Relaxed structures: F-43m ZnTe(110) on Fm-3m MnO(100)

3 cells of ZnTe(110) on 4 of MnO(100), with [001] along [01-1]; the film is strained by +1.2% and −2.7% in the plane and +0.2% along its normal. The learned potential PET-MAD placed the film on the substrate, for up to three pairs of terminations. DFT then relaxed up to 6 Å on each side of the interface, with the rest of the substrate held and the rest of the film rigid, and the same atoms of each slab alone.

The interface (72 Mn, 72 O, 27 Te and 27 Zn atoms), relaxed in r2SCAN+rVV10:
198
Lattice="0 6.158 0 -12.5646 0 0 0 0 51.84" pbc="T T F"
O -10.994 1.037 6.766
O -7.853 1.037 6.766
O -4.712 1.037 6.766
O -1.571 1.037 6.766
Mn -9.423 2.577 6.766
Mn -6.282 2.577 6.766
Mn -3.141 2.577 6.766
Mn 0 2.577 6.766
O -10.994 4.116 6.766
O -7.853 4.116 6.766
O -4.712 4.116 6.766
O -1.571 4.116 6.766
Mn -9.423 5.656 6.766
Mn -6.282 5.656 6.766
Mn -3.141 5.656 6.766
Mn 0 5.656 6.766
Mn -10.994 1.1 8.965
Mn -7.853 1.1 8.965
Mn -4.712 1.1 8.965
Mn -1.571 1.1 8.965
O -9.423 2.639 8.965
O -6.282 2.639 8.965
O -3.141 2.639 8.965
O 0 2.639 8.965
Mn -10.994 4.179 8.965
Mn -7.853 4.179 8.965
Mn -4.712 4.179 8.965
Mn -1.571 4.179 8.965
O -9.423 5.718 8.965
O -6.282 5.718 8.965
O -3.141 5.718 8.965
O 0 5.718 8.965
O -10.994 1.163 11.163
O -7.853 1.163 11.163
O -4.712 1.163 11.163
O -1.571 1.163 11.163
Mn -9.423 2.702 11.163
Mn -6.282 2.702 11.163
Mn -3.141 2.702 11.163
Mn 0 2.702 11.163
O -10.994 4.242 11.163
O -7.853 4.242 11.163
O -4.712 4.242 11.163
O -1.571 4.242 11.163
Mn -9.423 5.781 11.163
Mn -6.282 5.781 11.163
Mn -3.141 5.781 11.163
Mn 0 5.781 11.163
Mn -10.994 1.226 13.361
Mn -7.853 1.226 13.361
Mn -4.712 1.226 13.361
Mn -1.571 1.226 13.361
O -9.423 2.765 13.361
O -6.282 2.765 13.361
O -3.141 2.765 13.361
O 0 2.765 13.361
Mn -10.994 4.304 13.361
Mn -7.853 4.304 13.361
Mn -4.712 4.304 13.361
Mn -1.571 4.304 13.361
O -9.423 5.844 13.361
O -6.282 5.844 13.361
O -3.141 5.844 13.361
O 0 5.844 13.361
O -10.994 1.288 15.56
O -7.853 1.288 15.56
O -4.712 1.288 15.56
O -1.571 1.288 15.56
Mn -9.423 2.828 15.56
Mn -6.282 2.828 15.56
Mn -3.141 2.828 15.56
Mn 0 2.828 15.56
O -10.994 4.367 15.56
O -7.853 4.367 15.56
O -4.712 4.367 15.56
O -1.571 4.367 15.56
Mn -9.423 5.907 15.56
Mn -6.282 5.907 15.56
Mn -3.141 5.907 15.56
Mn 0 5.907 15.56
Mn -10.994 1.351 17.758
Mn -7.853 1.351 17.758
Mn -4.712 1.351 17.758
Mn -1.571 1.351 17.758
O -9.423 2.891 17.758
O -6.282 2.891 17.758
O -3.141 2.891 17.758
O 0 2.891 17.758
Mn -10.994 4.43 17.758
Mn -7.853 4.43 17.758
Mn -4.712 4.43 17.758
Mn -1.571 4.43 17.758
O -9.423 5.97 17.758
O -6.282 5.97 17.758
O -3.141 5.97 17.758
O 0 5.97 17.758
O -10.991 1.413 19.965
O -7.853 1.414 19.968
O -4.715 1.413 19.964
O -1.57 1.413 19.96
Mn -12.563 2.954 19.964
Mn -9.422 2.954 19.967
Mn -6.284 2.954 19.967
Mn -3.143 2.954 19.963
O -10.991 4.494 19.963
O -7.853 4.494 19.966
O -4.714 4.494 19.963
O -1.57 4.494 19.96
Mn -12.563 6.032 19.963
Mn -9.422 6.033 19.965
Mn -6.284 6.033 19.965
Mn -3.142 6.032 19.963
Mn -10.992 1.472 22.172
Mn -7.853 1.472 22.182
Mn -4.713 1.472 22.171
Mn -1.57 1.473 22.161
O -12.561 3.013 22.152
O -9.421 3.013 22.168
O -6.285 3.013 22.167
O -3.144 3.013 22.151
Mn -10.992 4.556 22.172
Mn -7.853 4.557 22.18
Mn -4.714 4.556 22.171
Mn -1.57 4.554 22.161
O -12.562 6.096 22.162
O -9.421 6.096 22.178
O -6.284 6.096 22.177
O -3.143 6.096 22.161
Mn -3.138 0.005 24.343
Mn -0.004 0.005 24.345
O -11.01 1.543 24.349
O -4.695 1.543 24.346
O -1.571 1.542 24.324
Mn -9.427 3.094 24.343
Mn -6.278 3.094 24.342
Mn -3.137 3.09 24.323
Mn -0.004 3.09 24.323
O -11.01 4.598 24.334
O -4.695 4.598 24.332
O -1.571 4.594 24.31
Mn -9.425 0.006 24.375
Mn -6.28 0.006 24.374
O -7.852 1.545 24.37
O -7.852 4.599 24.352
Te -9.897 0.074 27.449
Te -5.733 0.072 27.448
Te -1.53 0.066 27.442
Zn -11.999 1.371 28.122
Zn -7.814 1.383 28.137
Zn -3.629 1.369 28.121
Zn -9.902 4.89 29.709
Zn -5.722 4.889 29.708
Zn -1.529 4.9 29.707
Te -12.001 3.31 29.815
Te -7.812 3.309 29.834
Te -3.623 3.309 29.813
Te -9.908 0.2 31.925
Te -5.714 0.2 31.925
Te -1.529 0.204 31.928
Zn -11.999 1.779 31.967
Zn -7.811 1.768 31.977
Zn -3.623 1.78 31.966
Te -12 3.299 34.1
Te -7.811 3.299 34.1
Te -3.623 3.299 34.1
Zn -9.906 4.868 34.1
Zn -5.718 4.868 34.1
Zn -1.529 4.868 34.1
Te -9.906 0.22 36.256
Te -5.717 0.22 36.256
Te -1.529 0.22 36.256
Zn -12 1.789 36.256
Zn -7.812 1.789 36.256
Zn -3.623 1.789 36.256
Te -12 3.299 38.412
Te -7.811 3.299 38.412
Te -3.623 3.299 38.412
Zn -9.906 4.868 38.412
Zn -5.718 4.868 38.412
Zn -1.529 4.868 38.412
Zn -11.999 1.771 40.534
Zn -7.811 1.771 40.534
Zn -3.623 1.771 40.534
Te -9.906 0.195 40.588
Te -5.717 0.195 40.588
Te -1.529 0.195 40.588
Te -12.001 3.301 42.685
Te -7.813 3.301 42.685
Te -3.625 3.301 42.685
Zn -9.907 4.882 42.803
Zn -5.718 4.882 42.803
Zn -1.53 4.882 42.803
Zn -12.007 1.308 44.315
Zn -7.818 1.308 44.315
Zn -3.63 1.308 44.315
Te -9.911 0.049 45.069
Te -5.723 0.049 45.069
Te -1.535 0.049 45.069

The strained slab of F-43m ZnTe(110) alone (27 Te and 27 Zn atoms), relaxed in r2SCAN+rVV10:
54
Lattice="0 6.158 0 -12.5646 0 0 0 0 30.72" pbc="T T F"
Te -9.911 0.055 6.549
Te -5.723 0.056 6.549
Te -1.534 0.056 6.551
Zn -12.005 1.315 7.302
Zn -7.818 1.316 7.301
Zn -3.63 1.317 7.301
Zn -9.908 4.887 8.814
Zn -5.72 4.888 8.814
Zn -1.531 4.887 8.814
Te -12.002 3.305 8.933
Te -7.814 3.305 8.932
Te -3.626 3.307 8.932
Te -9.905 0.2 11.031
Te -5.718 0.202 11.03
Te -1.529 0.2 11.031
Zn -12 1.775 11.079
Zn -7.811 1.776 11.079
Zn -3.623 1.776 11.079
Te -12 3.301 13.203
Te -7.812 3.301 13.203
Te -3.624 3.301 13.203
Zn -9.906 4.87 13.203
Zn -5.718 4.87 13.203
Zn -1.53 4.87 13.203
Te -9.906 0.222 15.358
Te -5.718 0.222 15.358
Te -1.53 0.222 15.358
Zn -12.001 1.791 15.358
Zn -7.812 1.791 15.358
Zn -3.624 1.791 15.358
Te -12 3.301 17.514
Te -7.812 3.301 17.514
Te -3.624 3.301 17.514
Zn -9.906 4.87 17.514
Zn -5.718 4.87 17.514
Zn -1.53 4.87 17.514
Zn -11.999 1.773 19.637
Zn -7.811 1.773 19.637
Zn -3.623 1.773 19.637
Te -9.906 0.197 19.691
Te -5.718 0.197 19.691
Te -1.53 0.197 19.691
Te -12.002 3.303 21.787
Te -7.813 3.303 21.787
Te -3.625 3.303 21.787
Zn -9.907 4.884 21.906
Zn -5.719 4.884 21.906
Zn -1.531 4.884 21.906
Zn -12.007 1.31 23.417
Zn -7.819 1.31 23.417
Zn -3.631 1.31 23.417
Te -9.912 0.051 24.171
Te -5.724 0.051 24.171
Te -1.536 0.051 24.171
